Relaxed structures from a DFT study of S on As's site at the Ga core of the perfect 60° dislocation in GaAs (F-43m)

They can include metastable forms and reference structures, such as a clean host or a free molecule. Learned potentials proposed many of the starting structures, and made any amorphous part.

The defect in the dipole's cell (As287Ga288S, charge +1), relaxed in r2SCAN:
576
Lattice="18.9511 -19.7375 -0.8986 22.6495 19.7375 0.508 0 0 16.0337" pbc="T T T"
As 24.824 -0.443 -0.243
As 23.015 -3.71 0.018
Ga 18.337 -2.88 0.002
Ga 25.317 -2.877 0.037
Ga 23.183 -6.174 0.147
As 16.102 -3.755 0.088
As 20.648 -16.859 0.211
Ga 23.029 -16.026 0.208
As 23.192 -13.558 0.238
As 25.608 -10.274 0.234
Ga 20.93 -9.453 0.225
As 20.877 -6.992 0.166
As 27.961 -6.922 0.216
Ga 16.27 -6.195 0.225
As 30.352 -3.438 0.219
Ga 16.124 -16.033 0.267
As 16.276 -13.58 0.327
Ga 25.555 -12.768 0.254
Ga 18.582 -12.74 0.266
As 18.626 -10.285 0.268
Ga 27.954 -9.447 0.275
Ga 30.303 -6.011 0.282
Ga 14.072 -9.481 0.387
As 14.014 -7.059 0.392
Ga 11.646 -3.019 0.42
As 11.139 -0.644 0.391
As 11.787 -10.29 0.511
Ga 32.903 -2.743 0.505
Ga 9.477 -6.371 0.622
As 7.164 -7.051 0.725
As 9.473 -3.989 0.747
As 40.43 -0.436 0.666
As 33.504 -0.324 0.748
Ga 35.924 0.449 0.695
As 36.457 2.87 0.837
Ga 5.173 -2.857 0.877
Ga 1.203 0.443 1.049
Ga 32.135 3.97 1.011
Ga 34.447 7.043 0.961
As 5.712 -0.441 1.075
Ga 8.139 0.328 1.069
As 8.824 2.742 1.14
As 29.899 3.112 1.141
As 32.133 6.357 1.057
Ga 27.563 7.076 1.238
Ga 29.817 10.28 1.162
Ga 11.356 3.447 1.266
As 11.315 6.001 1.252
As 25.317 6.183 1.345
Ga 13.649 6.921 1.328
As 13.657 9.445 1.278
As 27.524 9.494 1.255
Ga 25.333 13.59 1.341
Ga 25.444 3.737 1.408
As 18.403 6.154 1.407
Ga 20.706 6.986 1.403
As 20.668 9.446 1.377
Ga 16.002 10.27 1.351
Ga 22.973 10.284 1.351
As 23.029 12.739 1.381
As 16.066 12.759 1.358
Ga 18.427 13.557 1.399
As 25.505 16.041 1.421
As 14.446 -0.545 1.546
As 16.25 2.835 1.463
As 23.209 2.861 1.499
Ga 18.549 3.689 1.491
As 18.626 16.021 1.462
Ga 21.001 16.865 1.468
As 21.37 -0.441 1.747
Ga 16.673 0.386 1.67
Ga 23.624 0.426 1.733
As 28.289 -0.361 1.761
As 19.521 -3.716 2.028
Ga 21.794 -2.881 1.993
As 26.603 -3.661 2.076
Ga 14.934 -2.93 2.075
Ga 28.945 -2.784 2.138
Ga 30.279 0.912 2.07
Ga 19.539 -16.022 2.222
Ga 22.041 -12.735 2.243
As 22.094 -10.269 2.231
Ga 24.424 -9.457 2.229
As 17.424 -7.013 2.23
As 24.389 -6.979 2.167
Ga 19.701 -6.171 2.162
Ga 26.715 -6.144 2.196
As 17.2 -16.882 2.258
As 19.711 -13.563 2.263
Ga 15.185 -12.727 2.346
As 29.119 -10.319 2.298
Ga 17.487 -9.459 2.278
As 31.479 -6.888 2.318
As 15.202 -10.294 2.376
Ga 12.874 -6.265 2.414
As 12.752 -3.852 2.402
Ga 10.643 -9.52 2.539
Ga 33.858 -6.127 2.459
As 34.021 -3.642 2.517
As 10.617 -7.123 2.598
Ga 36.46 -2.863 2.574
As 36.971 -0.432 2.689
Ga 39.358 0.423 2.678
Ga 6.077 -6.208 2.754
Ga 8.464 -3.096 2.793
Ga 32.577 0.735 2.796
As 6.161 -3.777 2.856
Ga 35.467 3.793 2.864
As 35.542 6.213 2.943
As 2.274 -0.415 3.047
As 33.174 3.089 2.981
As 9.052 -0.729 3.096
Ga 4.653 0.436 3.077
As 5.207 2.863 3.108
Ga 7.655 3.618 3.139
Ga 31 7.119 3.086
As 30.968 9.518 3.144
Ga 28.759 3.91 3.166
As 7.76 6.111 3.164
As 28.72 6.315 3.224
Ga 10.139 6.886 3.236
As 12.667 2.704 3.309
As 24.114 9.455 3.344
Ga 12.487 10.314 3.263
Ga 26.395 10.307 3.275
As 26.428 12.742 3.327
Ga 13.146 0.232 3.427
As 26.597 2.917 3.418
Ga 14.984 3.636 3.423
As 14.876 6.123 3.356
As 21.882 6.162 3.409
Ga 17.203 6.967 3.398
Ga 24.16 7.007 3.355
As 17.179 9.445 3.363
Ga 19.507 10.265 3.381
As 19.572 12.73 3.4
Ga 21.902 13.566 3.395
Ga 24.436 16.89 3.441
As 19.764 2.859 3.518
Ga 22.035 3.708 3.489
As 22.099 16.023 3.462
As 17.902 -0.445 3.72
Ga 20.161 0.413 3.711
Ga 27.038 0.505 3.718
As 24.825 -0.434 3.779
As 23.015 -3.71 4.026
Ga 18.337 -2.879 4.01
Ga 25.316 -2.872 4.033
As 16.102 -3.754 4.097
As 20.646 -16.859 4.219
Ga 23.028 -16.026 4.216
As 23.191 -13.559 4.246
As 25.607 -10.276 4.243
Ga 20.93 -9.454 4.234
As 20.876 -6.992 4.175
As 27.958 -6.922 4.222
Ga 16.271 -6.194 4.234
Ga 23.181 -6.175 4.155
As 30.337 -3.433 4.208
Ga 16.128 -16.033 4.277
As 16.279 -13.58 4.336
Ga 25.554 -12.769 4.263
Ga 18.583 -12.74 4.275
As 18.626 -10.285 4.277
Ga 27.953 -9.445 4.284
Ga 30.298 -5.994 4.288
Ga 14.074 -9.478 4.395
As 14.015 -7.057 4.4
Ga 11.647 -3.019 4.428
As 11.14 -0.644 4.398
As 11.789 -10.287 4.52
Ga 32.881 -2.736 4.509
Ga 9.478 -6.369 4.63
As 7.165 -7.049 4.734
As 40.429 -0.436 4.673
Ga 35.92 0.449 4.705
As 9.474 -3.988 4.755
As 33.506 -0.317 4.751
As 36.464 2.87 4.847
Ga 5.173 -2.857 4.886
Ga 32.14 3.976 5.016
Ga 34.449 7.047 4.969
As 5.711 -0.441 5.083
Ga 8.137 0.328 5.078
Ga 1.202 0.443 5.057
As 8.823 2.742 5.149
As 29.905 3.111 5.147
As 32.135 6.362 5.067
Ga 27.562 7.082 5.245
Ga 29.817 10.283 5.171
Ga 11.356 3.448 5.275
As 11.315 6.001 5.261
Ga 13.649 6.922 5.337
As 13.657 9.446 5.288
As 27.524 9.499 5.264
Ga 25.334 13.589 5.348
Ga 25.437 3.752 5.412
As 18.403 6.154 5.415
As 25.314 6.194 5.356
Ga 20.707 6.986 5.408
As 20.669 9.446 5.384
Ga 16.001 10.27 5.36
Ga 22.973 10.284 5.355
As 23.029 12.739 5.388
As 16.065 12.759 5.368
Ga 18.426 13.557 5.408
As 25.505 16.041 5.429
As 16.25 2.835 5.471
As 23.207 2.864 5.508
Ga 18.55 3.689 5.497
As 18.625 16.021 5.471
Ga 21 16.865 5.476
As 14.449 -0.544 5.554
Ga 16.677 0.387 5.677
Ga 23.616 0.428 5.737
As 21.365 -0.44 5.759
As 28.277 -0.353 5.78
As 19.52 -3.717 6.036
Ga 21.793 -2.881 5.998
As 26.604 -3.657 6.077
Ga 14.935 -2.929 6.084
Ga 28.945 -2.77 6.138
Ga 30.273 0.909 6.08
Ga 19.541 -16.021 6.232
As 22.094 -10.269 6.24
Ga 24.424 -9.456 6.237
As 17.424 -7.013 6.238
As 24.39 -6.978 6.174
Ga 19.701 -6.172 6.171
Ga 26.714 -6.14 6.2
As 17.203 -16.881 6.268
As 19.712 -13.563 6.272
Ga 22.042 -12.735 6.251
As 29.118 -10.319 6.306
Ga 17.487 -9.459 6.286
As 31.475 -6.883 6.323
Ga 15.186 -12.727 6.355
As 15.203 -10.294 6.384
Ga 12.875 -6.263 6.423
As 12.753 -3.851 6.412
Ga 10.644 -9.518 6.547
Ga 33.854 -6.122 6.466
As 34.016 -3.637 6.518
As 10.618 -7.121 6.607
Ga 36.456 -2.861 6.581
As 36.975 -0.431 6.696
Ga 39.359 0.423 6.687
Ga 6.077 -6.207 6.763
Ga 8.464 -3.096 6.802
Ga 32.575 0.734 6.797
As 6.161 -3.776 6.865
Ga 35.468 3.793 6.871
As 33.175 3.088 6.986
As 35.543 6.214 6.951
As 9.054 -0.729 7.104
As 2.272 -0.415 7.056
Ga 4.652 0.436 7.086
As 5.206 2.863 7.117
Ga 7.654 3.618 7.148
Ga 31.001 7.122 7.093
Ga 28.76 3.915 7.16
As 7.76 6.111 7.173
As 28.72 6.319 7.231
Ga 10.139 6.887 7.245
As 30.968 9.521 7.153
As 12.667 2.704 7.317
Ga 12.485 10.319 7.271
Ga 26.395 10.31 7.284
As 26.428 12.744 7.336
Ga 13.146 0.233 7.435
As 26.596 2.926 7.421
Ga 14.985 3.637 7.432
As 14.876 6.125 7.365
As 21.88 6.165 7.418
Ga 17.203 6.968 7.406
Ga 24.155 7.019 7.359
As 17.179 9.445 7.372
As 24.112 9.464 7.353
Ga 19.508 10.265 7.389
As 19.572 12.73 7.409
Ga 21.902 13.565 7.403
Ga 24.436 16.89 7.449
As 19.761 2.859 7.527
Ga 22.029 3.711 7.492
As 22.099 16.023 7.47
As 17.902 -0.446 7.731
Ga 20.159 0.415 7.721
Ga 27.033 0.513 7.722
As 24.823 -0.432 7.789
As 23.016 -3.709 8.033
Ga 18.338 -2.879 8.019
Ga 25.317 -2.87 8.032
As 16.104 -3.754 8.106
As 20.647 -16.859 8.228
Ga 23.028 -16.026 8.225
Ga 20.93 -9.453 8.242
As 20.876 -6.992 8.183
As 27.959 -6.92 8.228
Ga 16.272 -6.194 8.243
Ga 23.181 -6.174 8.161
As 30.336 -3.426 8.215
Ga 16.129 -16.033 8.286
As 16.278 -13.58 8.345
As 23.191 -13.558 8.255
Ga 25.555 -12.768 8.271
Ga 18.583 -12.74 8.284
As 18.626 -10.284 8.286
As 25.608 -10.275 8.251
Ga 27.953 -9.443 8.291
Ga 30.297 -5.989 8.295
Ga 14.074 -9.478 8.404
As 14.016 -7.057 8.409
Ga 11.647 -3.018 8.437
As 11.14 -0.643 8.407
As 11.789 -10.287 8.528
Ga 32.881 -2.737 8.515
Ga 9.478 -6.369 8.639
As 7.165 -7.049 8.743
As 40.429 -0.436 8.683
Ga 35.925 0.449 8.711
As 9.473 -3.987 8.764
As 33.513 -0.32 8.751
Ga 5.173 -2.857 8.894
As 36.464 2.871 8.855
Ga 32.143 3.977 9.019
Ga 34.45 7.047 8.976
As 5.712 -0.441 9.091
Ga 8.139 0.328 9.086
Ga 1.202 0.443 9.066
As 29.904 3.116 9.147
As 32.135 6.363 9.074
As 8.824 2.743 9.157
Ga 29.818 10.283 9.18
Ga 11.356 3.448 9.283
As 11.315 6.002 9.269
Ga 13.649 6.925 9.346
Ga 27.563 7.084 9.25
As 13.656 9.45 9.297
As 27.524 9.501 9.273
Ga 25.422 3.772 9.396
As 18.403 6.154 9.424
As 25.309 6.209 9.361
Ga 20.706 6.987 9.417
As 20.668 9.447 9.393
Ga 16.001 10.272 9.368
Ga 22.972 10.285 9.367
As 23.029 12.74 9.398
As 16.064 12.761 9.374
Ga 18.425 13.558 9.416
Ga 25.334 13.59 9.357
As 25.505 16.041 9.438
As 16.25 2.835 9.479
As 23.202 2.868 9.515
Ga 18.548 3.689 9.506
As 18.623 16.022 9.478
Ga 21 16.865 9.484
As 14.447 -0.546 9.562
Ga 16.673 0.386 9.685
Ga 23.615 0.434 9.739
As 21.366 -0.44 9.772
As 28.292 -0.353 9.801
As 19.523 -3.716 10.046
Ga 21.798 -2.881 10.007
As 26.604 -3.657 10.081
Ga 14.934 -2.93 10.092
Ga 28.942 -2.776 10.148
Ga 30.283 0.924 10.091
Ga 19.541 -16.021 10.241
As 22.095 -10.268 10.249
Ga 24.425 -9.455 10.245
As 17.425 -7.013 10.247
As 24.391 -6.977 10.182
Ga 19.702 -6.171 10.18
Ga 26.716 -6.141 10.206
As 17.203 -16.881 10.278
As 19.712 -13.563 10.281
Ga 22.042 -12.734 10.26
As 29.119 -10.316 10.315
Ga 17.487 -9.459 10.295
As 31.475 -6.874 10.333
Ga 15.185 -12.728 10.363
As 15.202 -10.294 10.393
Ga 12.874 -6.265 10.431
As 12.752 -3.852 10.42
Ga 33.857 -6.122 10.475
As 34.018 -3.636 10.524
Ga 10.643 -9.52 10.556
As 10.617 -7.123 10.616
Ga 36.458 -2.861 10.589
As 36.972 -0.431 10.706
Ga 39.359 0.424 10.697
Ga 6.077 -6.207 10.771
Ga 8.463 -3.096 10.81
Ga 32.587 0.731 10.791
As 6.161 -3.776 10.873
Ga 35.467 3.793 10.878
As 33.174 3.085 10.99
As 35.541 6.213 10.96
As 9.052 -0.729 11.113
As 2.274 -0.415 11.064
Ga 4.653 0.436 11.094
As 5.207 2.864 11.126
Ga 31.002 7.12 11.102
Ga 7.655 3.619 11.156
Ga 28.762 3.923 11.155
As 7.761 6.113 11.181
As 28.72 6.323 11.24
As 30.968 9.518 11.163
As 12.667 2.704 11.325
Ga 10.139 6.888 11.253
Ga 12.485 10.323 11.282
Ga 26.394 10.31 11.294
As 26.427 12.743 11.345
Ga 13.146 0.232 11.443
As 26.58 2.976 11.421
Ga 14.984 3.636 11.44
As 14.877 6.124 11.372
As 21.879 6.166 11.427
Ga 17.203 6.968 11.415
Ga 24.155 7.015 11.375
As 17.179 9.445 11.38
As 24.112 9.461 11.364
Ga 19.508 10.265 11.398
As 19.573 12.731 11.416
Ga 21.902 13.566 11.412
As 19.76 2.86 11.536
Ga 22.027 3.713 11.503
As 22.1 16.023 11.478
Ga 24.436 16.89 11.458
Ga 26.96 0.575 11.617
As 17.898 -0.447 11.738
Ga 20.153 0.415 11.73
As 24.812 -0.439 11.819
As 23.022 -3.705 12.044
Ga 18.336 -2.881 12.027
Ga 25.329 -2.874 12.038
As 16.102 -3.757 12.114
As 20.649 -16.859 12.237
Ga 23.029 -16.025 12.234
As 20.88 -6.989 12.192
As 27.961 -6.915 12.236
Ga 23.186 -6.171 12.171
As 30.343 -3.399 12.223
Ga 16.128 -16.032 12.295
As 23.192 -13.557 12.263
Ga 25.556 -12.767 12.28
Ga 18.584 -12.739 12.293
As 18.627 -10.284 12.294
As 25.609 -10.272 12.259
Ga 20.932 -9.451 12.251
Ga 27.955 -9.443 12.301
Ga 16.269 -6.198 12.251
Ga 30.298 -5.989 12.311
As 16.278 -13.58 12.353
Ga 14.067 -9.486 12.413
As 14.012 -7.063 12.417
Ga 11.647 -3.019 12.445
As 11.14 -0.644 12.414
As 11.782 -10.3 12.537
Ga 32.898 -2.736 12.526
Ga 9.477 -6.37 12.648
As 40.431 -0.436 12.691
Ga 35.926 0.452 12.723
As 7.164 -7.049 12.751
As 9.473 -3.988 12.772
As 33.505 -0.317 12.756
Ga 5.173 -2.857 12.903
As 36.461 2.871 12.863
Ga 32.114 3.94 13.022
Ga 34.436 7.03 12.985
As 5.711 -0.441 13.1
Ga 8.137 0.328 13.095
Ga 1.204 0.443 13.074
As 29.865 3.072 13.15
As 32.12 6.333 13.082
As 8.824 2.742 13.165
Ga 29.817 10.282 13.189
Ga 11.356 3.447 13.291
As 11.315 6.001 13.277
Ga 27.562 7.082 13.263
As 13.657 9.447 13.303
As 27.523 9.499 13.281
Ga 25.425 3.758 13.439
As 18.402 6.154 13.433
As 25.312 6.198 13.377
Ga 13.649 6.922 13.353
Ga 20.706 6.986 13.428
As 20.668 9.446 13.402
Ga 16.002 10.271 13.376
Ga 22.972 10.284 13.376
As 23.029 12.739 13.406
As 16.066 12.76 13.382
Ga 18.427 13.557 13.424
Ga 25.333 13.59 13.366
As 25.505 16.041 13.446
As 16.249 2.835 13.488
As 23.198 2.87 13.527
Ga 18.548 3.689 13.516
As 18.626 16.021 13.486
Ga 21.002 16.865 13.493
As 14.446 -0.546 13.571
Ga 16.673 0.386 13.694
As 21.356 -0.442 13.778
S 28.262 -0.333 13.847
Ga 23.598 0.439 13.766
Ga 21.794 -2.882 14.017
As 19.521 -3.718 14.053
As 26.61 -3.626 14.101
Ga 14.934 -2.931 14.1
Ga 30.23 0.88 14.111
Ga 19.543 -16.019 14.249
As 24.401 -6.963 14.192
Ga 19.7 -6.173 14.188
Ga 26.734 -6.131 14.22
Ga 28.974 -2.839 14.189
As 17.204 -16.881 14.285
As 19.714 -13.561 14.289
Ga 22.045 -12.73 14.268
As 22.1 -10.262 14.257
As 29.119 -10.319 14.323
Ga 17.483 -9.463 14.303
Ga 24.432 -9.447 14.254
As 17.422 -7.016 14.255
As 31.48 -6.885 14.339
Ga 15.177 -12.736 14.371
As 15.198 -10.301 14.401
Ga 12.873 -6.266 14.439
As 12.752 -3.853 14.428
Ga 33.859 -6.125 14.483
As 34.023 -3.639 14.536
Ga 10.642 -9.522 14.564
As 10.616 -7.125 14.624
Ga 36.463 -2.862 14.598
As 36.976 -0.432 14.714
Ga 39.361 0.424 14.704
Ga 6.076 -6.207 14.78
Ga 8.463 -3.096 14.819
Ga 32.581 0.696 14.809
As 6.161 -3.777 14.881
Ga 35.447 3.775 14.886
As 33.142 3.064 15.002
As 35.531 6.199 14.968
As 9.053 -0.729 15.121
As 2.274 -0.415 15.073
Ga 4.653 0.436 15.103
As 5.207 2.864 15.134
Ga 31 7.115 15.109
Ga 7.655 3.618 15.164
Ga 28.768 3.91 15.184
As 7.761 6.112 15.189
As 28.72 6.313 15.246
As 30.967 9.515 15.169
As 12.667 2.703 15.334
Ga 10.14 6.886 15.261
Ga 12.487 10.315 15.287
Ga 26.394 10.308 15.303
As 26.608 2.911 15.429
Ga 14.984 3.636 15.449
As 14.877 6.123 15.381
As 21.88 6.165 15.437
Ga 17.203 6.967 15.424
Ga 24.157 7.013 15.387
As 17.179 9.445 15.388
As 24.113 9.46 15.373
Ga 19.508 10.265 15.406
As 19.573 12.73 15.425
As 26.427 12.742 15.353
Ga 21.903 13.566 15.421
Ga 13.145 0.232 15.452
As 19.76 2.859 15.546
Ga 22.028 3.711 15.52
As 22.1 16.023 15.487
Ga 24.436 16.89 15.466
As 17.898 -0.447 15.747
Ga 20.153 0.414 15.741
Ga 27.028 0.506 15.78
